Relaxed structures: AlP/AlAs on GaAs(110)

Each layer is strained to the substrate's lattice, and an alloy is one quasirandom cell.

A superlattice of the two layers (Al16As8P8), relaxed in r2SCAN:
32
Lattice="3.9959 0 0 0 5.651 0 0 0 31.2299" pbc="T T T"
P 1.998 4.245 0.953
Al 0 5.602 0.97
Al 1.998 2.787 2.841
P 0 1.414 2.85
P 1.998 4.238 4.738
Al 0 5.617 4.745
P 0 1.414 6.642
Al 1.998 2.792 6.637
P 1.998 4.239 8.535
Al 0 5.617 8.539
P 0 1.412 10.439
Al 1.998 2.791 10.431
P 1.998 4.239 12.326
Al 0 5.612 12.336
P 0 1.42 14.223
Al 1.998 2.776 14.206
Al 0 0.032 16.156
As 1.998 4.248 16.175
As 0 1.427 18.178
Al 1.998 2.849 18.189
Al 0 0.02 20.189
As 1.998 4.254 20.197
As 0 1.427 22.197
Al 1.998 2.844 22.202
Al 0 0.018 24.204
As 1.998 4.253 24.209
As 0 1.429 26.209
Al 1.998 2.845 26.218
Al 0 0.024 28.217
As 1.998 4.252 28.228
As 0 1.423 30.231
Al 1.998 2.858 30.251
